Relaxed structures: amorphous As41Ge18Se41

A learned potential made each cell by melting and quenching, and set its density. DFT then relaxed only the atoms.

A cell of the glass (As32Ge14Se32), relaxed in r2SCAN-D3:
78
Lattice="13.1367 0 0 0 13.1367 0 0 0 13.1367" pbc="T T T"
As 5.485 8.902 0.085
Se 7.071 3.673 0.332
Ge 12.128 9.151 0.346
As 7.953 9.061 0.512
Se 10.808 11.064 0.501
Se 3.883 5.405 0.567
As 11.16 6.902 0.767
Se 1.237 9.658 1.057
As 8.611 6.734 1.215
Se 9.343 0.806 1.348
Se 0.293 0.573 1.633
Ge 5.583 6.849 1.611
Se 4.099 1.859 1.834
As 1.051 6.478 2.04
As 1.057 4.007 2.057
As 10.034 2.847 2.358
As 3.468 4.103 2.536
Ge 2.319 0.74 2.942
As 11.909 6.389 3.049
As 0.826 10.867 3.063
Ge 12.07 1.822 3.191
Se 3.109 11.636 3.211
As 4.307 8.146 3.447
Se 6.562 10.781 3.599
As 2.339 6.888 4.175
Se 10.084 11.731 4.19
Se 7.047 1.452 4.278
Se 6.416 4.917 4.253
As 11.799 8.554 4.264
As 0.27 3.471 4.373
As 8.139 8.404 4.516
As 8.91 2.936 4.7
Se 1.005 8.957 4.796
Ge 7.824 12.3 4.807
Ge 11.433 0.365 4.991
Ge 5.991 7.174 4.971
As 1.843 1.694 5.156
Ge 5.201 3.357 5.774
Se 9.326 6.449 5.774
Se 0.44 12.991 5.951
Se 10.165 1.773 6.382
As 11.227 7.614 6.532
Ge 8.175 9.421 6.759
As 6.869 11.493 6.924
Se 3.97 8.93 7.286
Se 2.73 4.53 7.422
As 5.416 7.007 7.37
Se 10.446 9.712 7.491
As 1.129 6.334 7.597
Se 6.304 3.876 7.953
Se 1.101 10.118 8.198
As 7.557 7.695 8.365
Se 12.744 2.874 8.52
As 3.241 1.14 8.684
As 2.365 8.174 8.911
Se 8.039 12.163 8.927
As 4.39 4.65 9.205
Ge 13.072 5.051 9.417
As 4.132 12.066 9.436
Ge 1.092 1.575 9.819
As 6.249 0.332 9.95
Se 10.848 5.809 9.988
As 6.638 9.273 10.048
Se 12.651 12.928 10.22
Ge 0.889 11.026 10.393
As 4.133 2.553 10.505
Se 9.462 2.381 10.742
Se 12.537 9.166 11.059
Se 5.368 7.609 11.203
Ge 10.397 10.832 11.19
Se 1.237 5.022 11.415
Se 8.737 8.779 11.369
Se 2.953 11.471 11.505
As 1.988 2.788 11.78
As 10.429 4.346 11.864
As 8.157 5.443 12.226
Se 6.831 12.969 12.221
Ge 8.196 1.763 12.635

A cell of the glass (As32Ge14Se32), relaxed in r2SCAN-D3:
78
Lattice="13.1367 0 0 0 13.1367 0 0 0 13.1367" pbc="T T T"
Se 4.473 1.059 0.123
Ge 1.289 4.446 0.145
Se 0.302 6.625 0.147
As 2.27 7.973 0.156
As 3.802 11.912 0.4
Se 8.078 12.431 0.405
As 9.58 2.296 0.636
As 5.57 6.863 0.553
As 6.933 10.326 0.566
Ge 8.368 4.501 0.993
Se 5.951 4.573 1.174
Se 9.912 8.824 1.362
Ge 0.014 1.956 1.598
Ge 0.482 12.653 1.737
As 3.585 7.11 2.057
As 5.335 11.289 2.204
Se 1.754 3.449 2.291
Se 11.535 11.667 2.339
As 11.931 9.252 2.575
Se 11.097 2.364 2.652
As 8.375 7.533 2.659
Se 9.424 5.425 2.971
Ge 4.143 9.308 2.999
Se 2.196 12.512 3.404
As 2.041 10.21 4.1
As 7.455 10.231 4.557
Se 5.669 8.608 4.726
Se 8.406 2.705 4.842
Se 11.249 8.799 4.829
Se 9.71 12.619 4.888
Se 5.594 5.166 4.956
As 8.904 8.243 4.955
As 11.991 0.104 5.367
As 11.26 4.118 5.746
Se 3.054 2.362 5.773
Se 0.255 5.232 6.007
As 7.618 4.573 6.168
As 3.209 10.617 6.241
Ge 8.501 0.896 6.369
Ge 4.566 3.951 6.653
Ge 7.267 10.813 6.945
As 12.673 11.488 6.916
Ge 11.666 1.977 6.962
Se 6.449 13.047 7.02
As 1.782 12.457 7.059
Ge 1.606 3.587 7.199
Se 2.149 8.664 7.152
Se 9.506 10.523 7.728
Se 6.465 3.17 7.8
As 10.259 4.748 8.02
Se 10.834 7.073 8.099
Se 3.173 5.012 8.25
Se 5.827 9.411 8.207
Se 9.757 1.452 8.31
Ge 0.056 6.474 8.369
As 0.204 2.335 8.711
As 7.672 7.974 8.862
Ge 1.627 9.12 9.431
As 1.968 11.726 9.433
As 12.241 4.404 9.495
As 12.675 12.028 9.464
Se 6.299 6.224 9.669
As 11.929 9.775 10.036
As 9.564 10.776 10.11
Se 6.005 12.141 10.449
Ge 8.22 4.771 10.456
Se 8.378 8.905 10.996
Se 7.849 2.333 11.342
Se 3.16 4.544 11.832
As 3.872 6.805 11.757
As 5.163 10.532 11.93
As 11.879 12.771 11.87
Ge 6.531 0.561 12.188
Se 11 3.526 12.231
As 0.02 2.523 12.353
As 12.118 10.393 12.445
Se 8.844 6.099 12.46
As 0.964 11.899 12.515

A cell of the glass (As32Ge14Se32), relaxed in r2SCAN-D3:
78
Lattice="13.1367 0 0 0 13.1367 0 0 0 13.1367" pbc="T T T"
Se 10.882 7.354 0.049
As 1.686 5.575 0.216
Se 1.192 2.428 0.39
Se 8.369 4.658 0.652
Ge 4.135 7.812 0.813
Se 4.952 2.967 0.925
As 4.478 10.293 0.946
Ge 7.557 6.92 1.127
Ge 2.754 3.749 1.459
Se 1.81 7.554 1.766
Se 9.804 10.193 1.856
Se 12.653 0.043 2.18
As 9.705 7.737 2.168
Se 5.561 6.729 2.429
Se 2.65 10.722 2.417
Se 11.571 3.94 2.561
Ge 9.193 3.778 2.739
Se 9.124 1.41 3.024
Ge 12.268 11.002 3.189
Ge 11.469 1.669 3.384
As 3.344 4.422 3.806
Ge 2.113 6.51 4.017
Se 12.336 8.148 4.016
As 5.847 10.033 3.96
Se 7.453 11.812 4.018
As 3.839 11.432 4.448
Se 5.632 1.786 4.698
Se 8.351 4.829 4.693
As 1.441 1.235 4.977
As 13.032 6.103 5.119
As 3.726 7.92 5.22
Se 8.648 8.439 5.213
Se 11.245 11.436 5.377
As 1.702 3.632 5.456
As 6.147 3.948 5.622
Se 12.249 1.481 5.663
Ge 10.913 9.113 5.667
As 2.282 9.912 5.718
As 7.302 10.368 5.907
As 4.964 0.244 6.436
As 2.632 0.86 7.177
As 3.517 6.493 7.189
As 0.553 7.151 7.311
As 3.249 3.269 7.365
Se 9.738 5.358 7.625
Ge 6.195 6.407 7.582
As 9.465 2.946 7.798
Se 11.505 8.266 7.792
Ge 6.988 3.14 7.85
Se 2.798 10.417 8.021
As 13.009 4.923 8.263
Se 6.043 1.011 8.441
Ge 3.747 8.329 8.766
Se 6.076 8.526 8.959
Se 11.53 11.99 8.994
As 1.901 4.004 9.392
Se 6.22 4.734 9.439
As 0.334 2.044 9.497
As 9.772 5.572 10.024
Ge 9.594 12.931 10.226
As 9.504 3.101 10.293
Se 12.245 5.657 10.418
As 1.678 0.204 10.518
Se 2.419 7.792 10.721
Ge 12.687 12.3 11.011
As 5.869 11.537 11.078
As 11.826 2.913 11.242
Se 9.222 10.377 11.163
As 3.604 10.993 11.897
As 3.707 6.256 12.049
Se 11.064 0.562 12.15
As 4.546 1.674 12.06
Se 6.856 7.818 12.108
Se 13.027 10.344 12.357
Se 6.436 0.25 12.578
As 7.273 10.149 12.671
As 2.626 0.214 12.818
Ge 10.825 9.683 12.86

A cell of the glass (As32Ge14Se32), relaxed in r2SCAN-D3:
78
Lattice="13.1367 0 0 0 13.1367 0 0 0 13.1367" pbc="T T T"
As 5.972 11.236 0.048
Se 10.926 7.453 0.313
Se 1.182 5.549 0.59
Se 1.213 0.49 0.671
Se 8.237 0.802 1.235
Se 5.507 3.554 1.279
Se 9.237 10.31 1.412
Ge 3.384 13.104 1.49
Se 4.984 7.415 1.804
Se 3.434 10.777 2.003
As 7.447 11.858 2.031
Ge 3.056 3.271 2.172
Se 8.573 5.669 2.169
Ge 6.24 5.505 2.536
Se 13 10.286 2.621
Ge 10.799 11.084 3.049
As 10.882 0.409 3.189
Se 3.922 1.235 3.414
As 0.447 2.761 4.054
As 3.139 5 4.079
As 3.06 11.318 4.344
As 12.916 0.453 4.603
As 3.109 8.833 4.729
As 0.621 11.217 4.709
As 5.477 4.719 4.764
Ge 8.933 4.989 4.79
Se 11.222 5.777 4.932
Se 10.042 10.501 5.211
As 9.689 12.932 5.357
As 5.471 9.146 5.496
As 2.316 3.253 5.636
Se 8.912 2.728 5.705
Ge 12.298 3.918 5.85
Ge 5.949 6.791 6.098
Se 6.026 12.418 6.093
As 4.273 0.977 6.541
Se 8.281 6.635 6.611
As 11.726 0.306 6.763
Se 2.246 13.008 6.916
Se 2.084 8.902 6.954
Se 1.003 4.653 7.141
As 10.768 2.55 7.211
Ge 4.304 9.253 7.661
As 7.691 12.767 7.779
Se 4.843 6.908 8.404
Se 7.951 9.275 8.432
Se 7.036 1.585 8.923
As 7.808 5.113 8.921
As 4.633 1.214 9.025
Se 4.055 3.577 8.96
Se 10.151 5.388 9.342
Se 11.422 10.236 9.294
Se 4.486 10.822 9.421
Ge 7.029 7.39 9.539
Ge 6.865 11.162 9.464
As 0.636 10.217 9.784
As 11.782 0.259 10.054
As 1.027 12.714 10.051
Se 12.585 2.572 10.291
Se 13.126 6.163 10.355
As 10.297 3.254 10.556
As 3.17 3.561 11.192
Se 7.233 3.895 11.252
Se 3.211 7.798 11.404
Ge 2.01 5.745 11.508
Se 6.842 8.224 11.75
As 10.923 10.449 11.707
As 7.89 11.335 11.691
As 8.779 0.494 12.022
Ge 5.211 4.518 12.231
As 1.617 11.86 12.24
As 0.161 9.904 12.268
As 11.143 12.842 12.368
Ge 12.257 5.746 12.571
Ge 5.046 6.949 12.613
Se 4.951 0.235 12.813
As 9.077 5.939 12.811
As 10.62 3.981 12.88

A cell of the glass (As32Ge14Se32), relaxed in r2SCAN-D3:
78
Lattice="13.1367 0 0 0 13.1367 0 0 0 13.1367" pbc="T T T"
Se 4.66 6.437 0.045
Se 8.713 10.455 0.17
As 2.254 0.677 0.43
As 1.65 4.248 0.389
As 3.636 2.753 0.583
As 5.988 8.299 0.875
Se 8.956 1.2 1.009
As 0.322 2.228 0.977
Se 9.862 7.152 0.997
Se 0.091 8.031 1.436
Se 12.031 11.304 1.833
Se 7.17 4.824 2.053
Ge 7.77 7.156 2.245
Se 2.996 10.27 2.209
As 6.113 1.981 2.868
As 11.299 7.709 2.857
As 11.569 0.259 3.031
Se 10.894 4.362 2.959
As 4.881 8.968 3.015
Se 5.568 12.748 2.95
As 9.083 0.043 3.084
Ge 1.643 8.53 3.155
As 10.478 10.027 3.165
Se 0.889 2.683 3.298
As 3.521 6.873 3.356
As 3.256 0.258 3.465
Ge 8.682 4.301 3.778
As 11.882 2.682 4.387
Se 8.142 1.956 4.472
As 4.352 2.313 4.578
Ge 8.743 7.788 4.564
Ge 11.898 10.328 5.116
Se 0.729 8.946 5.291
As 12.372 12.743 5.289
Se 7.037 9.324 5.464
As 3.678 12.171 5.598
Se 8.239 5.665 5.667
Se 3.549 6.644 5.714
Ge 4.74 4.483 6.109
As 5.335 0.803 6.314
As 0.234 2.901 6.464
As 10.434 0.331 6.675
Se 10.886 9.49 7.09
Se 2.031 12.896 7.217
Se 12.989 5.056 7.303
As 6.576 8.527 7.601
Se 4.619 9.85 7.639
Se 2.976 3.735 7.652
As 10.603 4.164 7.654
Ge 3.577 1.472 7.899
As 11.72 1.976 8.097
Se 8.064 3.048 8.223
Ge 10.652 11.551 8.228
Se 5.51 5.648 9.16
Se 12.528 11.961 9.637
As 8.799 11.089 9.736
Se 12.18 7.209 9.808
As 2.528 7.703 9.763
Ge 10.898 5.181 9.913
Ge 7.395 4.383 9.955
Ge 4.588 10.473 9.963
Ge 3.786 1.161 10.31
As 5.608 12.681 10.368
As 9.074 0.237 10.642
Se 6.228 8.954 10.812
Se 2.438 9.908 10.771
Se 8.875 5.984 10.872
Ge 4.68 7.118 10.874
As 1.116 4.258 11.046
Se 1.657 0.6 11.213
As 0.838 6.752 11.356
As 4.378 3.269 11.458
Se 11.941 3.831 11.585
As 10.347 10.266 11.561
As 11.284 12.573 11.61
Se 6.709 3.023 11.811
Ge 8.023 12.649 12.735
Se 5.623 12.569 12.759

A cell of the glass (As32Ge14Se32), relaxed in r2SCAN-D3:
78
Lattice="13.1367 0 0 0 13.1367 0 0 0 13.1367" pbc="T T T"
Se 7.929 10.93 0.081
Ge 3.751 0.529 0.231
Se 1.446 13.062 0.497
As 3.212 6.014 0.672
As 12.915 8.664 0.696
As 5.109 3.795 0.857
Ge 4.409 8.226 1.119
Se 12.389 4.568 1.236
Se 10.603 8.172 1.203
Se 8.618 5.234 1.253
Ge 0.744 6.405 1.391
As 6.73 7.966 2.036
As 3.069 10.149 2.042
Se 4.981 0.43 2.246
Se 11.224 11.681 2.625
As 7.297 10.253 2.79
As 0.912 9.142 2.878
Ge 9.785 9.756 2.859
As 3.537 2.16 3.084
As 0.179 2.029 3.238
Se 9.405 1.568 3.489
Se 6.524 4.34 3.675
Se 1.141 6.888 3.725
As 1.932 0.688 4.371
Ge 12.355 10.504 4.364
Ge 8.512 3.437 4.641
Se 10.123 5.167 4.595
Ge 11.424 1.642 4.768
As 4.681 3.391 4.906
As 0.64 3.881 4.877
Se 10.741 8.877 4.9
Se 6.657 12.971 4.894
Se 4.923 7.655 5.051
Ge 6.301 9.608 5.117
As 4.788 11.568 5.459
As 11.539 3.846 6.033
As 0.382 11.686 6.088
Ge 6.009 1.699 6.196
As 1.821 2.213 6.364
As 11.554 13.083 6.561
Se 7.982 2.83 6.881
Se 0.194 8.025 6.932
As 3.893 7.91 7.25
As 7.606 9.319 7.235
As 3.827 5.39 7.648
As 12.936 1.652 7.722
As 5.05 11.705 7.935
Se 4.833 0.945 8.136
Se 7.442 11.526 8.107
Se 10.729 10.002 8.248
Ge 0.052 10.218 8.229
As 1.507 4.772 8.427
As 6.94 6.207 8.511
As 5.854 8.384 8.68
As 10.443 5.97 8.975
Ge 0.678 6.997 8.958
Se 10.565 3.592 9.424
Se 0.827 0.368 9.468
Se 5.035 5.113 9.712
Se 9.909 0.185 9.78
Se 8.537 6.714 10.256
As 9.957 10.895 10.306
Se 2.316 8.089 10.36
Se 11.997 6.962 10.521
As 1.851 4.013 10.672
Ge 11.995 0.195 10.862
Ge 2.891 6.009 11.356
Se 11.995 11.124 11.673
Ge 10.222 3.247 11.765
Se 5.162 8.506 12.008
Se 7.991 2.438 12.123
Se 4.402 11.753 12.147
Se 4.354 2.514 12.157
Se 11.948 1.815 12.574
As 7.109 4.636 12.585
As 7.518 8.704 12.827
As 2.26 10.884 12.894
As 10.574 5.413 12.956
